Relaxed structures from a DFT study of these cases:
- tricarbonyl(trimethylenemethane)ruthenium adsorbed on a full inhibitor layer of 1,3-dimethylimidazol-2-ylidene (bound by IMe + H* → C5H9N2*; 0.7 per nm²) on methylated amorphous SiO2 (a model of SiOCH), with 2.8 Si-CH3 and 1.4 OH per nm²
- the reaction O-H* + Ru(tmm)(CO)3 → O-Ru(CO)3(tmm·H)* (Ru(tmm)(CO)3 = tricarbonyl(trimethylenemethane)ruthenium) at a full inhibitor layer of 1,3-dimethylimidazol-2-ylidene (bound by IMe + H* → C5H9N2*; 0.7 per nm²) on methylated amorphous SiO2 (a model of SiOCH), with 2.8 Si-CH3 and 1.4 OH per nm²
- the reaction Ru(tmm)(CO)3 → Ru(tmm)(CO)2* + CO (Ru(tmm)(CO)3 = tricarbonyl(trimethylenemethane)ruthenium) at a full inhibitor layer of 1,3-dimethylimidazol-2-ylidene (bound by IMe + H* → C5H9N2*; 0.7 per nm²) on methylated amorphous SiO2 (a model of SiOCH), with 2.8 Si-CH3 and 1.4 OH per nm²

They can include metastable forms and reference structures, such as a clean host or a free molecule. Learned potentials proposed many of the starting structures, and made any amorphous part.

A slab (C16H34N2O59RuSi29), relaxed in r2SCAN+rVV10 with the first 34 atoms held:
141
Lattice="12.0481 0 0 -0.1842 12.0409 0 0 0 27.5" pbc="T T F"
H 6.495 8.504 6
H 1.397 2.37 6.221
H 5.891 4.253 6.189
H 11.44 11.547 6.235
O 0.269 11.591 6.618
O 0.771 2.226 6.933
O 8.161 3.645 7.092
H 10.633 4.226 7.212
Si 6.606 3.958 7.436
Si 6.571 8.685 7.449
Si 0.771 0.764 7.654
O 7.192 10.182 7.743
H 2.94 4.14 7.884
Si 9.444 3.98 8.027
O 5.941 2.668 8.148
O 7.549 7.546 8.092
O 5.076 8.57 8.086
O 2.237 0.405 8.21
O 6.488 5.182 8.481
O 9.145 0.083 8.704
O 11.695 0.874 8.784
O 9.067 5.368 8.81
O 3.884 10.753 8.875
O 9.703 2.679 8.951
Si 7.654 6.183 8.968
Si 7.948 10.878 9
Si 3.326 0.06 9.347
Si 10.2 1.178 9.301
Si 4.285 9.267 9.312
O 8.806 9.659 9.647
O 2.968 8.441 9.835
O 6.863 11.426 10.101
O 5.329 9.28 10.562
O 2.308 11.819 10.685
Si 3.041 4.289 9.323
O 3.079 5.885 9.457
O 4.464 1.161 9.655
Si 5.373 2.496 9.656
O 4.394 3.728 10.008
O 1.82 3.591 10.127
O 7.312 6.434 10.526
Si 2.858 7.019 10.549
O 6.56 2.578 10.742
O 10.353 1.116 10.901
O 1.389 6.766 11.19
Si 9.132 9.456 11.239
O 11.71 3.32 11.46
Si 1.268 3.313 11.623
O 4.108 7.063 11.594
O 10.596 10.02 11.571
Si 7.08 11.514 11.72
O 9.014 3.186 11.781
O 8.985 7.936 11.759
Si 10.44 2.407 11.888
Si 4.996 8.406 11.927
Si 7.58 2.424 11.998
Si 7.679 6.996 11.996
Si 1.953 0.278 12.116
O 7.999 0.861 12.051
O 8.073 10.309 12.102
O 1.922 1.923 12.204
O 0.27 11.811 12.311
O 6.398 7.881 12.535
H 4.379 4.189 12.555
O 1.688 4.574 12.6
Si 1.118 6.116 12.649
O 5.824 11.421 12.733
Si 11.336 10.661 12.85
O 4.061 9.27 12.924
O 7.972 5.831 13.054
O 11.653 6.095 13.206
O 2.67 11.6 13.263
O 10.815 1.931 13.373
O 6.89 2.803 13.389
H 4.138 5.734 13.389
C 4.604 4.759 13.452
H 5.682 4.854 13.544
O 0.146 9.426 13.462
O 1.881 7.187 13.634
O 10.327 11.385 13.912
Si 3.373 10.3 13.969
H 4.257 2.008 14.073
Si 1.079 8.444 14.348
Si 5.973 11.511 14.411
Si 10.315 0.889 14.495
N 4.057 4.076 14.615
Si 8.364 5.427 14.618
H 7.023 9.315 14.623
C 3.93 2.76 14.77
O 8.573 3.852 14.817
Si 11.312 6.247 14.825
H 8.24 10.58 14.793
O 6.334 0.971 14.897
O 8.813 1.256 14.905
Si 7.529 2.342 14.915
O 2.281 9.436 14.858
O 4.503 10.922 14.93
O 9.714 6.322 14.966
C 7.218 10.304 15.043
O 0.038 7.644 15.327
H 11.355 3.919 15.516
H 0.946 4.582 15.507
H 6.085 5.762 15.589
H 7.021 7.257 15.551
O 11.359 1.073 15.735
C 3.596 4.703 15.748
C 7.08 6.181 15.73
C 11.956 4.8 15.758
H 3.585 5.776 15.831
N 3.391 2.529 15.969
H 3.69 0.475 16.069
H 7.121 10.248 16.131
H 1.984 1.008 16.228
H 10.798 10.124 16.179
H 11.261 0.452 16.468
C 3.022 1.221 16.492
H 6.118 3.646 16.487
H 0.459 10.696 16.536
C 6.881 2.869 16.595
C 3.178 3.73 16.599
H 11.893 4.966 16.836
H 7.354 6.025 16.776
C 11.582 10.272 16.913
H 6.435 2.035 17.135
H 7.681 3.309 17.191
H 3.13 1.243 17.574
H 2.725 3.782 17.573
H 9.577 8.793 17.825
O 8.339 0.14 18.021
C 11.653 9.371 18.021
C 9.189 11.809 18.332
C 10.389 8.944 18.526
H 1.525 10.133 18.675
C 0.019 0.701 18.898
O 0.647 1.66 18.913
Ru 10.892 11.108 18.884
C 0.587 9.702 19.004
H 10.359 8.354 19.433
H 0.622 9.13 19.923
C 10.492 11.106 20.754
O 10.267 11.067 21.875

A slab (C16H34N2O59RuSi29), relaxed in r2SCAN+rVV10 with the first 34 atoms held:
141
Lattice="12.0481 0 0 -0.1842 12.0409 0 0 0 27.5" pbc="T T F"
H 6.495 8.504 6
H 1.397 2.37 6.221
H 5.891 4.253 6.189
H 11.44 11.547 6.235
O 0.269 11.591 6.618
O 0.771 2.226 6.933
O 8.161 3.645 7.092
H 10.633 4.226 7.212
Si 6.606 3.958 7.436
Si 6.571 8.685 7.449
Si 0.771 0.764 7.654
O 7.192 10.182 7.743
H 2.94 4.14 7.884
Si 9.444 3.98 8.027
O 5.941 2.668 8.148
O 7.549 7.546 8.092
O 5.076 8.57 8.086
O 2.237 0.405 8.21
O 6.488 5.182 8.481
O 9.145 0.083 8.704
O 11.695 0.874 8.784
O 9.067 5.368 8.81
O 3.884 10.753 8.875
O 9.703 2.679 8.951
Si 7.654 6.183 8.968
Si 7.948 10.878 9
Si 3.326 0.06 9.347
Si 10.2 1.178 9.301
Si 4.285 9.267 9.312
O 8.806 9.659 9.647
O 2.968 8.441 9.835
O 6.863 11.426 10.101
O 5.329 9.28 10.562
O 2.308 11.819 10.685
Si 3.035 4.291 9.324
O 3.084 5.886 9.46
O 4.466 1.158 9.655
Si 5.371 2.496 9.656
O 4.384 3.722 10.01
O 1.803 3.607 10.127
O 7.316 6.431 10.531
Si 2.863 7.021 10.552
O 6.557 2.581 10.744
O 10.352 1.112 10.901
O 1.395 6.772 11.197
Si 9.129 9.452 11.238
O 11.703 3.315 11.489
O 10.593 10.024 11.549
Si 1.262 3.322 11.626
O 4.107 7.063 11.604
Si 7.08 11.512 11.719
O 9.014 3.18 11.79
O 8.979 7.936 11.768
Si 10.435 2.39 11.903
Si 4.986 8.414 11.93
Si 7.577 2.424 11.999
Si 7.668 6.999 12.007
Si 1.952 0.29 12.11
O 7.995 0.86 12.053
O 8.075 10.311 12.103
O 1.923 1.933 12.198
O 0.272 11.814 12.297
O 6.39 7.892 12.538
H 4.396 4.164 12.579
O 1.689 4.579 12.607
Si 1.132 6.124 12.655
O 5.825 11.418 12.732
Si 11.35 10.649 12.825
O 4.022 9.306 12.876
O 7.949 5.839 13.08
O 11.666 6.113 13.209
O 2.672 11.64 13.269
O 10.799 1.888 13.383
O 6.888 2.798 13.393
H 4.097 5.695 13.429
O 0.172 9.401 13.387
C 4.585 4.73 13.487
H 5.658 4.853 13.607
O 1.894 7.186 13.65
Si 3.363 10.322 13.949
O 10.359 11.351 13.912
H 4.214 1.958 14.045
Si 1.085 8.459 14.326
Si 5.974 11.503 14.409
Si 10.305 0.831 14.503
N 4.034 4.016 14.631
Si 8.387 5.397 14.622
H 6.982 9.294 14.671
C 3.903 2.697 14.761
O 8.612 3.819 14.795
Si 11.324 6.282 14.823
O 2.26 9.475 14.845
H 8.234 10.531 14.762
O 6.332 0.964 14.897
O 8.812 1.23 14.918
Si 7.536 2.324 14.909
O 4.501 10.916 14.921
O 9.729 6.308 14.955
C 7.212 10.294 15.046
O 0.035 7.689 15.322
O 4.63 7.821 15.297
H 11.454 3.95 15.428
H 1.002 4.695 15.606
H 6.156 5.69 15.724
H 7.12 7.175 15.718
O 11.3 0.915 15.8
C 3.588 4.621 15.781
C -0.064 4.844 15.766
C 7.163 6.091 15.828
H 3.574 5.69 15.884
N 3.376 2.445 15.963
H 2.029 0.847 16.108
H 7.155 10.28 16.138
H 3.764 0.41 16.153
C 4.544 7.963 16.43
C 3.017 1.13 16.475
H 11.018 1.555 16.458
H 6.054 3.5 16.531
C 6.917 2.832 16.606
C 3.179 3.634 16.618
H 11.809 4.967 16.837
H 7.503 5.867 16.842
H 6.596 1.956 17.17
H 7.677 3.374 17.167
H 2.73 10.249 17.305
H 1.598 8.062 17.44
H 3.001 1.184 17.561
H 2.759 3.674 17.606
Ru 4.335 8.142 18.313
C 3.176 10.057 18.273
C 2.103 7.9 18.384
C 6.065 8.894 18.643
H 3.695 10.881 18.747
C 4.797 6.344 18.761
O 7.085 9.363 18.861
O 5.033 5.26 19.046
H 1.773 7.041 18.956
C 2.622 9.028 19.096
C 3.382 8.709 20.265
H 3.897 9.506 20.786
H 3.077 7.864 20.87

A slab (C16H34N2O59RuSi29), relaxed in r2SCAN+rVV10 with the first 34 atoms held:
141
Lattice="12.0481 0 0 -0.1842 12.0409 0 0 0 27.5" pbc="T T F"
H 6.495 8.504 6
H 1.397 2.37 6.221
H 5.891 4.253 6.189
H 11.44 11.547 6.235
O 0.269 11.591 6.618
O 0.771 2.226 6.933
O 8.161 3.645 7.092
H 10.633 4.226 7.212
Si 6.606 3.958 7.436
Si 6.571 8.685 7.449
Si 0.771 0.764 7.654
O 7.192 10.182 7.743
H 2.94 4.14 7.884
Si 9.444 3.98 8.027
O 5.941 2.668 8.148
O 7.549 7.546 8.092
O 5.076 8.57 8.086
O 2.237 0.405 8.21
O 6.488 5.182 8.481
O 9.145 0.083 8.704
O 11.695 0.874 8.784
O 9.067 5.368 8.81
O 3.884 10.753 8.875
O 9.703 2.679 8.951
Si 7.654 6.183 8.968
Si 7.948 10.878 9
Si 3.326 0.06 9.347
Si 10.2 1.178 9.301
Si 4.285 9.267 9.312
O 8.806 9.659 9.647
O 2.968 8.441 9.835
O 6.863 11.426 10.101
O 5.329 9.28 10.562
O 2.308 11.819 10.685
Si 3.039 4.285 9.324
O 3.089 5.881 9.453
O 4.467 1.158 9.654
Si 5.374 2.494 9.656
O 4.39 3.722 10.011
O 1.814 3.589 10.127
O 7.316 6.429 10.528
Si 2.865 7.017 10.543
O 6.564 2.578 10.739
O 10.35 1.107 10.901
O 1.394 6.759 11.175
Si 9.127 9.457 11.241
O 11.71 3.302 11.485
Si 1.27 3.305 11.626
O 4.11 7.065 11.591
O 10.59 10.018 11.578
Si 7.072 11.517 11.72
O 9.019 3.18 11.787
O 8.983 7.938 11.76
Si 10.437 2.388 11.9
Si 4.997 8.408 11.93
Si 7.58 2.427 11.998
Si 7.681 6.995 11.999
Si 1.95 0.269 12.117
O 7.994 0.862 12.06
O 8.064 10.311 12.103
O 1.923 1.915 12.207
O 0.267 11.8 12.312
O 6.398 7.876 12.535
H 4.384 4.215 12.573
O 1.691 4.57 12.597
Si 1.125 6.113 12.634
O 5.807 11.436 12.721
O 4.07 9.27 12.933
Si 11.345 10.643 12.857
O 7.98 5.835 13.063
O 11.655 6.105 13.178
O 2.661 11.589 13.26
O 10.793 1.892 13.385
O 6.89 2.82 13.385
H 4.142 5.768 13.394
C 4.61 4.794 13.464
O 0.15 9.401 13.457
H 5.688 4.891 13.554
O 1.891 7.174 13.623
O 10.347 11.358 13.935
Si 3.367 10.298 13.976
H 4.202 2.051 14.079
Si 1.091 8.428 14.347
Si 5.95 11.528 14.401
Si 10.288 0.845 14.508
N 4.066 4.12 14.634
Si 8.376 5.422 14.623
H 6.961 9.325 14.635
C 3.909 2.807 14.786
O 8.581 3.846 14.822
Si 11.333 6.23 14.802
H 8.21 10.56 14.751
O 6.316 0.991 14.883
O 8.798 1.255 14.92
Si 7.514 2.343 14.911
O 2.286 9.419 14.856
O 4.487 10.944 14.931
O 9.738 6.302 14.972
C 7.188 10.319 15.026
H 11.411 3.879 15.255
O 0.06 7.615 15.327
H 0.983 4.562 15.47
H 6.108 5.787 15.607
H 7.074 7.264 15.595
C 11.97 4.729 15.657
O 11.281 0.918 15.811
C 3.637 4.755 15.775
C 7.112 6.183 15.75
H 3.655 5.827 15.865
N 3.382 2.584 15.992
H 3.648 0.521 16.113
H 7.12 10.286 16.116
H 1.951 1.069 16.211
H 10.197 10.016 16.155
H 11.121 1.679 16.376
C 2.978 1.282 16.507
H 6.092 3.607 16.515
H 9.695 8.292 16.54
C 6.887 2.86 16.603
C 3.21 3.788 16.629
H 11.812 4.784 16.735
H 7.385 6.002 16.793
C 9.87 9.299 16.898
H 6.48 2.01 17.15
H 7.681 3.33 17.185
H 3.05 1.301 17.592
H 2.782 3.854 17.614
O 1.397 10.913 17.649
H 9.861 11.793 17.807
C 9.149 9.764 18.039
C 0.508 10.335 18.085
C 9.55 11.046 18.526
O 0.225 6.607 18.584
C 11.828 7.66 18.675
H 8.717 7.757 18.735
Ru 11.054 9.398 18.795
C 8.913 8.776 19.046
H 9.126 11.409 19.455
H 8.472 9.082 19.986
C 11.437 9.712 20.644
O 11.624 9.913 21.756

A slab (C9H28N2O56Si29), relaxed in r2SCAN+rVV10 with the first 34 atoms held:
124
Lattice="12.0481 0 0 -0.1842 12.0409 0 0 0 25" pbc="T T F"
H 6.495 8.504 6
H 1.397 2.37 6.221
H 5.891 4.253 6.189
H 11.44 11.547 6.235
O 0.269 11.591 6.618
O 0.771 2.226 6.933
O 8.161 3.645 7.092
H 10.633 4.226 7.212
Si 6.606 3.958 7.436
Si 6.571 8.685 7.449
Si 0.771 0.764 7.654
O 7.192 10.182 7.744
H 2.94 4.14 7.884
Si 9.444 3.98 8.027
O 5.941 2.668 8.148
O 7.549 7.546 8.092
O 5.076 8.57 8.086
O 2.237 0.405 8.21
O 6.488 5.182 8.481
O 9.145 0.083 8.704
O 11.695 0.874 8.784
O 9.067 5.368 8.81
O 3.884 10.753 8.875
O 9.703 2.679 8.951
Si 7.654 6.183 8.968
Si 7.948 10.878 9.001
Si 3.326 0.06 9.347
Si 10.2 1.178 9.301
Si 4.285 9.267 9.312
O 8.806 9.659 9.647
O 2.968 8.441 9.835
O 6.863 11.426 10.101
O 5.329 9.28 10.562
O 2.308 11.819 10.685
Si 3.035 4.288 9.325
O 3.072 5.883 9.464
O 4.465 1.16 9.655
Si 5.373 2.496 9.656
O 4.389 3.726 10.007
O 1.813 3.593 10.132
O 7.31 6.435 10.524
Si 2.858 7.022 10.554
O 6.558 2.58 10.745
O 10.35 1.107 10.901
O 1.393 6.774 11.204
Si 9.131 9.455 11.24
O 11.708 3.304 11.482
Si 1.266 3.31 11.63
O 4.109 7.066 11.597
O 10.594 10.02 11.569
Si 7.078 11.514 11.72
O 9.018 3.179 11.785
O 8.984 7.935 11.759
Si 10.437 2.387 11.9
Si 4.997 8.409 11.93
Si 7.581 2.425 11.998
Si 7.678 6.996 11.995
Si 1.955 0.277 12.116
O 7.995 0.861 12.056
O 8.072 10.31 12.102
O 1.928 1.923 12.209
O 0.271 11.812 12.305
H 4.396 4.142 12.521
O 6.399 7.881 12.536
O 1.679 4.574 12.608
Si 1.119 6.119 12.659
O 5.82 11.426 12.731
Si 11.352 10.649 12.844
O 4.064 9.273 12.927
O 7.967 5.823 13.047
O 11.649 6.111 13.207
H 4.122 5.694 13.334
O 2.671 11.603 13.264
O 10.798 1.893 13.383
O 6.896 2.81 13.391
C 4.602 4.727 13.413
O 0.179 9.41 13.42
H 5.677 4.84 13.517
O 1.885 7.172 13.659
O 10.359 11.36 13.926
H 4.218 1.978 14.042
Si 3.372 10.304 13.973
Si 1.086 8.448 14.349
Si 5.972 11.517 14.409
Si 10.304 0.842 14.509
N 4.053 4.05 14.579
Si 8.359 5.423 14.611
C 3.908 2.736 14.739
H 6.983 9.314 14.665
H 8.235 10.548 14.747
O 8.589 3.849 14.818
Si 11.296 6.281 14.821
O 6.331 0.98 14.893
O 8.814 1.254 14.924
Si 7.531 2.341 14.913
O 2.285 9.437 14.861
O 4.502 10.932 14.931
O 9.698 6.334 14.957
C 7.216 10.313 15.04
O 0.023 7.672 15.327
H 11.375 3.942 15.379
H 6.923 7.207 15.504
H 0.937 4.648 15.602
H 6.091 5.652 15.618
C 3.604 4.688 15.71
C 11.92 4.816 15.749
C 7.057 6.145 15.719
O 11.302 0.933 15.804
H 3.61 5.761 15.79
N 3.371 2.516 15.941
H 3.687 0.466 16.097
H 7.164 10.294 16.132
H 1.972 0.973 16.167
H 11.061 1.625 16.423
C 2.992 1.213 16.472
H 6.043 3.52 16.521
C 6.901 2.847 16.608
C 3.179 3.723 16.567
H 11.725 4.918 16.818
H 7.362 6.049 16.764
H 6.572 1.974 17.172
H 7.662 3.389 17.171
H 2.744 3.789 17.547
H 3.052 1.256 17.556

A slab (C16H34N2O59RuSi29), relaxed in r2SCAN+rVV10 with the first 34 atoms held:
141
Lattice="12.0481 0 0 -0.1842 12.0409 0 0 0 27.5" pbc="T T F"
H 6.495 8.504 6
H 1.397 2.37 6.221
H 5.891 4.253 6.189
H 11.44 11.547 6.235
O 0.269 11.591 6.618
O 0.771 2.226 6.933
O 8.161 3.645 7.092
H 10.633 4.226 7.212
Si 6.606 3.958 7.436
Si 6.571 8.685 7.449
Si 0.771 0.764 7.654
O 7.192 10.182 7.743
H 2.94 4.14 7.884
Si 9.444 3.98 8.027
O 5.941 2.668 8.148
O 7.549 7.546 8.092
O 5.076 8.57 8.086
O 2.237 0.405 8.21
O 6.488 5.182 8.481
O 9.145 0.083 8.704
O 11.695 0.874 8.784
O 9.067 5.368 8.81
O 3.884 10.753 8.875
O 9.703 2.679 8.951
Si 7.654 6.183 8.968
Si 7.948 10.878 9
Si 3.326 0.06 9.347
Si 10.2 1.178 9.301
Si 4.285 9.267 9.312
O 8.806 9.659 9.647
O 2.968 8.441 9.835
O 6.863 11.426 10.101
O 5.329 9.28 10.562
O 2.308 11.819 10.685
Si 3.044 4.281 9.325
O 3.112 5.878 9.446
O 4.472 1.153 9.656
Si 5.382 2.489 9.658
O 4.391 3.711 10.017
O 1.811 3.6 10.132
O 7.316 6.427 10.529
Si 2.871 7.013 10.533
O 6.581 2.577 10.732
O 10.355 1.101 10.906
O 1.395 6.749 11.149
Si 9.125 9.453 11.238
O 11.716 3.279 11.516
Si 1.274 3.305 11.632
O 4.11 7.067 11.588
O 10.592 10.014 11.551
Si 7.069 11.51 11.719
O 9.04 3.156 11.821
O 8.987 7.933 11.759
Si 10.454 2.351 11.948
Si 5.002 8.405 11.927
Si 7.593 2.416 11.997
Si 7.686 6.99 11.999
Si 1.941 0.273 12.111
O 7.995 0.849 12.061
O 8.05 10.294 12.098
O 1.94 1.918 12.208
O 0.255 11.815 12.305
H 4.423 4.228 12.519
O 6.4 7.868 12.537
O 1.695 4.577 12.597
Si 1.124 6.119 12.612
O 5.795 11.442 12.715
Si 11.32 10.659 12.836
O 4.08 9.27 12.935
O 7.993 5.83 13.061
O 11.652 6.129 13.152
H 4.199 5.779 13.346
O 2.653 11.59 13.252
O 10.819 1.87 13.439
O 6.888 2.813 13.375
C 4.652 4.798 13.415
O 0.143 9.426 13.442
H 5.731 4.875 13.513
O 1.888 7.191 13.592
O 10.279 11.347 13.877
H 4.093 2.07 13.972
Si 3.363 10.301 13.962
Si 1.085 8.443 14.313
Si 5.924 11.544 14.392
Si 10.321 0.82 14.586
N 4.086 4.129 14.576
Si 8.388 5.416 14.62
H 8.166 10.588 14.648
C 3.853 2.826 14.699
H 6.932 9.338 14.676
O 8.567 3.839 14.829
Si 11.352 6.246 14.779
O 2.28 9.425 14.839
O 6.299 1 14.884
O 8.793 1.251 14.925
Si 7.511 2.338 14.899
O 4.463 10.962 14.93
O 9.764 6.259 14.976
C 7.171 10.349 15.01
H 1.1 4.68 15.345
O 0.063 7.641 15.309
H 11.564 3.895 15.357
H 6.114 5.878 15.544
C 0.056 4.804 15.631
H 7.165 7.293 15.602
C 3.692 4.764 15.729
C 7.133 6.21 15.736
H 3.769 5.831 15.839
H 3.391 0.532 15.931
O 11.27 0.815 15.875
N 3.308 2.609 15.898
O 9.755 9.14 15.981
H 1.743 1.232 16.088
H 7.175 10.364 16.103
C 2.797 1.331 16.368
H 6.035 3.646 16.384
C 10.183 10.101 16.411
C 6.812 2.896 16.559
C 3.207 3.806 16.561
H 0.015 4.928 16.715
H 9.7 2.711 16.771
H 7.36 5.993 16.781
H 6.349 2.075 17.107
H 7.56 3.385 17.182
C 0.706 11.009 17.38
H 8.427 0.732 17.475
H 2.899 1.297 17.451
H 11.299 2.988 17.471
H 2.779 3.874 17.544
O 1.792 10.676 17.494
Ru 10.907 11.527 17.489
C 10.275 2.703 17.692
C 9.182 0.477 18.208
C 10.231 1.405 18.42
H 9.848 3.456 18.367
C 10.701 10.371 18.934
H 8.668 11.874 19.016
C 11.369 1.035 19.163
H 0.164 1.716 19.157
O 10.547 9.653 19.814
H 11.287 0.421 20.052

A slab (C16H34N2O59RuSi29), relaxed in r2SCAN+rVV10 with the first 34 atoms held:
141
Lattice="12.0481 0 0 -0.1842 12.0409 0 0 0 27.5" pbc="T T F"
H 6.495 8.504 6
H 1.397 2.37 6.221
H 5.891 4.253 6.189
H 11.44 11.547 6.235
O 0.269 11.591 6.618
O 0.771 2.226 6.933
O 8.161 3.645 7.092
H 10.633 4.226 7.212
Si 6.606 3.958 7.436
Si 6.571 8.685 7.449
Si 0.771 0.764 7.654
O 7.192 10.182 7.743
H 2.94 4.14 7.884
Si 9.444 3.98 8.027
O 5.941 2.668 8.148
O 7.549 7.546 8.092
O 5.076 8.57 8.086
O 2.237 0.405 8.21
O 6.488 5.182 8.481
O 9.145 0.083 8.704
O 11.695 0.874 8.784
O 9.067 5.368 8.81
O 3.884 10.753 8.875
O 9.703 2.679 8.951
Si 7.654 6.183 8.968
Si 7.948 10.878 9
Si 3.326 0.06 9.347
Si 10.2 1.178 9.301
Si 4.285 9.267 9.312
O 8.806 9.659 9.647
O 2.968 8.441 9.835
O 6.863 11.426 10.101
O 5.329 9.28 10.562
O 2.308 11.819 10.685
Si 3.037 4.288 9.325
O 3.073 5.884 9.463
O 4.464 1.16 9.654
Si 5.372 2.497 9.656
O 4.391 3.728 10.008
O 1.815 3.588 10.127
O 7.316 6.43 10.527
Si 2.861 7.021 10.554
O 6.558 2.577 10.745
O 10.354 1.113 10.9
O 1.397 6.771 11.205
Si 9.131 9.454 11.239
O 11.707 3.319 11.476
Si 1.269 3.31 11.626
O 4.113 7.066 11.595
O 10.595 10.016 11.569
Si 7.079 11.517 11.718
O 9.014 3.186 11.781
O 8.985 7.936 11.76
Si 10.436 2.403 11.884
Si 4.999 8.409 11.931
Si 7.578 2.427 12
Si 7.681 6.992 12
Si 1.955 0.273 12.119
O 8.001 0.863 12.057
O 8.074 10.314 12.1
O 1.912 1.917 12.206
O 0.275 11.793 12.321
O 6.402 7.88 12.535
H 4.347 4.235 12.613
O 1.691 4.569 12.604
Si 1.131 6.114 12.661
O 5.819 11.434 12.724
Si 11.358 10.625 12.849
O 4.072 9.275 12.931
O 7.976 5.827 13.059
O 11.664 6.097 13.214
O 2.677 11.604 13.26
O 10.801 1.9 13.368
O 6.898 2.809 13.395
H 4.12 5.786 13.443
O 0.156 9.38 13.439
C 4.592 4.813 13.5
H 5.671 4.916 13.566
O 1.896 7.168 13.658
O 10.352 11.342 13.93
Si 3.372 10.306 13.974
H 4.331 2.066 14.165
Si 1.094 8.434 14.362
Si 5.967 11.513 14.403
Si 10.3 0.831 14.464
Si 8.374 5.418 14.622
N 4.078 4.136 14.682
H 6.938 9.294 14.663
H 8.213 10.506 14.672
O 8.599 3.839 14.814
Si 11.321 6.255 14.831
O 2.282 9.44 14.847
O 6.355 0.969 14.895
O 8.831 1.243 14.922
Si 7.539 2.337 14.917
C 3.997 2.819 14.859
O 4.5 10.939 14.93
O 9.725 6.313 14.966
C 7.203 10.293 15.014
O 0.049 7.641 15.346
H 11.316 3.937 15.367
H 0.934 4.541 15.528
H 6.097 5.779 15.61
H 7.071 7.247 15.579
O 11.372 0.973 15.73
C 11.935 4.764 15.731
C 7.104 6.169 15.746
C 3.63 4.767 15.818
H 3.598 5.84 15.892
H 11.43 1.883 16.042
N 3.506 2.59 16.078
H 7.192 10.292 16.107
H 3.986 0.574 16.312
H 2.242 0.938 16.283
H 9.599 10.136 16.329
H 6.195 3.649 16.549
C 3.219 1.274 16.631
C 6.935 2.848 16.617
C 3.27 3.793 16.697
H 11.796 4.854 16.81
H 7.382 6.003 16.789
O 4.416 8.103 16.778
H 6.478 2.014 17.15
H 7.76 3.252 17.206
H 8.737 0.18 17.294
C 10.156 10.045 17.253
C 4.839 8.951 17.389
H 10.704 9.121 17.385
C 0.978 11.047 17.642
H 3.206 1.35 17.716
H 2.855 3.845 17.688
O 1.976 10.473 17.737
Ru 11.352 11.882 17.751
C 9.322 0.006 18.19
C 9.733 10.771 18.403
C 0.155 1.371 18.614
H 9.08 0.618 19.05
O 0.607 2.263 19.196
C 10.712 10.766 19.468
H 11.27 9.855 19.65
H 10.521 11.373 20.345
